Relaxed surfaces of LiCuIrO4 (Imma)

Miller indices refer to the conventional cell with roughly a = 5.7 Å, b = 6.2 Å, c = 9.2 Å. A slab's termination, or an adsorbate's site, needn't be the most stable one. Unless it was free, the lattice is the bulk crystal's, which may come from another functional.

A (110) slab with H2O added as an adsorbate (12 Cu, 2 H, 12 Ir, 12 Li and 49 O atoms, net moment 7.9 μB), relaxed in r2SCAN with the first 43 atoms held:
87
Lattice="8.2729 0 0 0 9.0336 0 0 0 26.6896" pbc="T T F"
O 3.923 8.186 6.329
Li 3.544 6.216 6.365
O 2.749 1.706 6.557
O 6.602 6.563 6.724
O 0.075 4.705 6.765
Cu 0.217 6.732 6.902
Cu 4.391 2.322 6.964
O 0.468 8.816 7.047
Ir 2.478 8.958 6.996
O 6.248 2.772 7.103
Ir 6.506 4.698 7.065
O 4.451 4.762 7.076
O 2.051 6.912 7.266
Li 5.396 7.667 7.833
Li 0.963 3.346 7.916
O 2.021 0.224 8.853
O 4.386 2.588 8.902
O 6.087 4.823 8.935
Cu 6.256 2.263 8.952
Ir 4.137 4.506 9.03
Ir 0.053 8.986 8.988
O 8.128 1.931 9.053
O 2.171 4.272 9.132
Cu 2.042 6.723 9.113
O 0.217 7.081 9.118
O 6.339 8.814 9.078
O 3.926 6.454 9.202
Li 3.045 1.442 10.043
Li 7.17 5.973 10.138
O 6.226 1.956 10.846
O 8.008 8.935 10.949
Ir 6.037 0.012 11.036
Cu 8.115 2.259 11.007
O 3.854 4.314 10.989
O 2.094 6.459 10.968
O 4.063 0.208 11.136
Ir 1.895 4.503 11.094
Cu 3.995 6.759 11.096
O 1.718 2.554 11.219
O 8.196 4.732 11.198
O 5.882 7.106 11.253
Li 4.956 3.169 12.104
Li 0.752 7.685 12.085
O 8.099 2.592 12.937
O 5.772 0.213 12.987
O 3.989 7.071 12.973
Cu 1.707 2.237 13.097
O 1.654 4.725 13.054
Ir 3.798 9.016 13.092
O 3.603 1.939 13.212
O 5.981 4.435 13.234
Ir 7.952 4.533 13.152
Cu 5.874 6.778 13.187
O 1.828 8.837 13.208
O 7.768 6.476 13.348
Li 6.833 1.4 14.082
Li 2.675 5.949 14.163
O 1.782 1.934 15
O 5.507 2.572 15.036
Cu 3.682 2.201 15.064
O 7.659 4.293 15.108
O 5.876 6.449 15.142
O 3.533 8.793 15.053
Ir 5.674 4.469 15.2
Ir 1.573 9.021 15.176
O 7.875 0.292 15.33
Cu 7.748 6.785 15.251
O 1.349 7.098 15.306
O 3.709 4.734 15.357
Li 4.84 7.942 16.18
Li 0.336 3.084 16.302
O 3.716 2.371 16.905
O 1.346 0.209 17.143
O 5.286 4.272 17.142
O 7.792 7.249 17.128
Ir 7.596 0.134 17.243
Cu 5.561 2.166 17.247
Ir 3.282 4.402 17.221
Cu 1.365 6.781 17.235
O 5.635 0.188 17.356
O 7.447 2.024 17.491
O 2.99 6.169 17.682
Li 2.251 1.672 17.799
O 1.857 3.611 17.91
H 6.166 9.007 19.021
O 7.118 9.006 19.343
H 7.265 0.869 19.676

A (110) slab with H2O added as an adsorbate (12 Cu, 2 H, 12 Ir, 12 Li and 49 O atoms, net moment 7.9 μB), relaxed in r2SCAN with the first 43 atoms held:
87
Lattice="8.2729 0 0 0 9.0336 0 0 0 26.6896" pbc="T T F"
O 3.923 8.186 6.329
Li 3.544 6.216 6.365
O 2.749 1.706 6.557
O 6.602 6.563 6.724
O 0.075 4.705 6.765
Cu 0.217 6.732 6.902
Cu 4.391 2.322 6.964
O 0.468 8.816 7.047
Ir 2.478 8.958 6.996
O 6.248 2.772 7.103
Ir 6.506 4.698 7.065
O 4.451 4.762 7.076
O 2.051 6.912 7.266
Li 5.396 7.667 7.833
Li 0.963 3.346 7.916
O 2.021 0.224 8.853
O 4.386 2.588 8.902
O 6.087 4.823 8.935
Cu 6.256 2.263 8.952
Ir 4.137 4.506 9.03
Ir 0.053 8.986 8.988
O 8.128 1.931 9.053
O 2.171 4.272 9.132
Cu 2.042 6.723 9.113
O 0.217 7.081 9.118
O 6.339 8.814 9.078
O 3.926 6.454 9.202
Li 3.045 1.442 10.043
Li 7.17 5.973 10.138
O 6.226 1.956 10.846
O 8.008 8.935 10.949
Ir 6.037 0.012 11.036
Cu 8.115 2.259 11.007
O 3.854 4.314 10.989
O 2.094 6.459 10.968
O 4.063 0.208 11.136
Ir 1.895 4.503 11.094
Cu 3.995 6.759 11.096
O 1.718 2.554 11.219
O 8.196 4.732 11.198
O 5.882 7.106 11.253
Li 4.956 3.169 12.104
Li 0.752 7.685 12.085
O 8.107 2.592 12.937
O 5.778 0.215 12.991
O 3.991 7.068 12.971
Cu 1.714 2.243 13.093
Ir 7.953 4.536 13.149
O 1.653 4.733 13.055
Ir 3.806 9.014 13.104
O 3.604 1.936 13.225
O 5.984 4.414 13.216
Cu 5.87 6.776 13.168
O 1.847 8.791 13.239
O 7.768 6.481 13.34
Li 6.805 1.464 14.038
Li 2.648 5.986 14.159
O 1.778 1.946 14.985
Cu 3.662 2.206 15.081
O 5.489 2.568 15.065
O 7.647 4.312 15.106
O 5.84 6.452 15.1
O 3.531 8.795 15.072
Ir 1.563 0.006 15.19
Ir 5.665 4.47 15.178
Cu 7.691 6.824 15.225
O 7.886 0.344 15.256
O 3.704 4.739 15.308
O 1.29 7.123 15.414
Li 0.32 3.148 16.326
Li 4.75 7.914 16.298
O 3.632 2.426 16.934
O 7.574 7.356 17.048
O 1.206 0.319 17.134
Ir 7.449 0.258 17.122
O 5.257 4.333 17.126
Ir 3.223 4.441 17.14
Cu 5.468 2.276 17.316
Cu 1.139 6.756 17.304
O 5.603 0.277 17.453
O 7.352 2.116 17.501
O 2.891 6.203 17.568
Li 2.11 1.781 17.834
O 1.676 3.739 17.81
H 0.883 4.931 18.762
H 7.845 5.789 18.867
O 0.532 5.837 18.972

A (110) slab with NH3 added as an adsorbate (12 Cu, 3 H, 12 Ir, 12 Li, 1 N and 48 O atoms, net moment 7.9 μB), relaxed in r2SCAN with the first 43 atoms held:
88
Lattice="8.2729 0 0 0 9.0336 0 0 0 26.6896" pbc="T T F"
O 3.923 8.186 6.329
Li 3.544 6.216 6.365
O 2.749 1.706 6.557
O 6.602 6.563 6.724
O 0.075 4.705 6.765
Cu 0.217 6.732 6.902
Cu 4.391 2.322 6.964
O 0.468 8.816 7.047
Ir 2.478 8.958 6.996
O 6.248 2.772 7.103
Ir 6.506 4.698 7.065
O 4.451 4.762 7.076
O 2.051 6.912 7.266
Li 5.396 7.667 7.833
Li 0.963 3.346 7.916
O 2.021 0.224 8.853
O 4.386 2.588 8.902
O 6.087 4.823 8.935
Cu 6.256 2.263 8.952
Ir 4.137 4.506 9.03
Ir 0.053 8.986 8.988
O 8.128 1.931 9.053
O 2.171 4.272 9.132
Cu 2.042 6.723 9.113
O 0.217 7.081 9.118
O 6.339 8.814 9.078
O 3.926 6.454 9.202
Li 3.045 1.442 10.043
Li 7.17 5.973 10.138
O 6.226 1.956 10.846
O 8.008 8.935 10.949
Ir 6.037 0.012 11.036
Cu 8.115 2.259 11.007
O 3.854 4.314 10.989
O 2.094 6.459 10.968
O 4.063 0.208 11.136
Ir 1.895 4.503 11.094
Cu 3.995 6.759 11.096
O 1.718 2.554 11.219
O 8.196 4.732 11.198
O 5.882 7.106 11.253
Li 4.956 3.169 12.104
Li 0.752 7.685 12.085
O 8.101 2.591 12.942
O 5.767 0.203 12.988
O 3.988 7.073 12.974
Cu 1.714 2.24 13.104
Ir 7.952 4.537 13.145
O 1.656 4.719 13.054
Ir 3.796 9.019 13.094
O 3.609 1.942 13.229
O 5.981 4.438 13.23
Cu 5.878 6.783 13.19
O 1.826 8.851 13.214
O 7.774 6.481 13.347
Li 6.816 1.369 14.061
Li 2.694 5.912 14.18
O 1.786 1.938 15.017
O 5.526 2.577 15.041
Cu 3.694 2.219 15.086
O 7.668 4.297 15.092
O 5.891 6.451 15.146
O 3.538 8.798 15.055
Ir 5.684 4.473 15.201
Ir 1.58 9.016 15.183
O 7.884 0.32 15.328
Cu 7.773 6.772 15.254
O 1.373 7.092 15.295
O 3.71 4.702 15.395
Li 0.204 2.842 16.016
Li 4.837 7.92 16.17
O 3.756 2.389 16.937
O 5.364 4.29 17.145
O 7.859 7.21 17.137
O 1.366 0.214 17.163
Cu 1.45 6.757 17.217
Ir 7.62 0.1 17.257
O 5.687 0.191 17.271
Cu 5.607 2.158 17.25
Ir 3.373 4.431 17.308
O 7.492 2.013 17.495
O 3.109 6.233 17.675
Li 2.239 1.736 17.775
O 2.126 3.66 18.264
N 7.307 8.918 19.337
H 6.288 8.873 19.38
H 7.705 8.073 19.73
H 7.629 0.7 19.847

A (110) slab (12 Cu, 12 Ir, 12 Li and 48 O atoms, net moment 7.9 μB), relaxed in r2SCAN with the first 43 atoms held:
84
Lattice="8.2729 0 0 0 9.0336 0 0 0 26.6896" pbc="T T F"
O 3.923 8.186 6.329
Li 3.544 6.216 6.365
O 2.749 1.706 6.557
O 6.602 6.563 6.724
O 0.075 4.705 6.765
Cu 0.217 6.732 6.902
Cu 4.391 2.322 6.964
O 0.468 8.816 7.047
Ir 2.478 8.958 6.996
O 6.248 2.772 7.103
Ir 6.506 4.698 7.065
O 4.451 4.762 7.076
O 2.051 6.912 7.266
Li 5.396 7.667 7.833
Li 0.963 3.346 7.916
O 2.021 0.224 8.853
O 4.386 2.588 8.902
O 6.087 4.823 8.935
Cu 6.256 2.263 8.952
Ir 4.137 4.506 9.03
Ir 0.053 8.986 8.988
O 8.128 1.931 9.053
O 2.171 4.272 9.132
Cu 2.042 6.723 9.113
O 0.217 7.081 9.118
O 6.339 8.814 9.078
O 3.926 6.454 9.202
Li 3.045 1.442 10.043
Li 7.17 5.973 10.138
O 6.226 1.956 10.846
O 8.008 8.935 10.949
Ir 6.037 0.012 11.036
Cu 8.115 2.259 11.007
O 3.854 4.314 10.989
O 2.094 6.459 10.968
O 4.063 0.208 11.136
Ir 1.895 4.503 11.094
Cu 3.995 6.759 11.096
O 1.718 2.554 11.219
O 8.196 4.732 11.198
O 5.882 7.106 11.253
Li 4.956 3.169 12.104
Li 0.752 7.685 12.085
O 8.099 2.59 12.936
O 5.785 0.215 12.992
O 3.99 7.07 12.971
Cu 1.712 2.242 13.094
O 1.645 4.724 13.053
Ir 3.813 9.02 13.095
O 3.614 1.942 13.222
O 5.973 4.418 13.241
Ir 7.944 4.529 13.153
Cu 5.866 6.775 13.183
O 1.854 8.831 13.2
O 7.755 6.473 13.344
Li 6.81 1.456 14.05
Li 2.663 5.96 14.146
O 1.781 1.937 14.988
Cu 3.665 2.206 15.077
O 5.491 2.564 15.072
O 7.643 4.298 15.112
O 5.853 6.447 15.137
O 3.536 8.788 15.057
Ir 5.655 4.47 15.202
Cu 7.725 6.779 15.238
Ir 1.571 9.023 15.16
O 7.894 0.305 15.254
O 3.688 4.741 15.336
O 1.322 7.104 15.287
Li 4.742 7.862 16.273
Li 0.312 3.142 16.354
O 3.656 2.394 16.925
O 1.256 0.246 17.114
Ir 7.475 0.179 17.124
O 5.241 4.296 17.143
O 7.734 7.288 17.087
Ir 3.231 4.443 17.194
Cu 1.319 6.839 17.224
Cu 5.49 2.213 17.287
O 5.632 0.188 17.422
O 7.378 2.044 17.469
O 2.962 6.226 17.628
Li 2.169 1.696 17.835
O 1.791 3.668 17.87
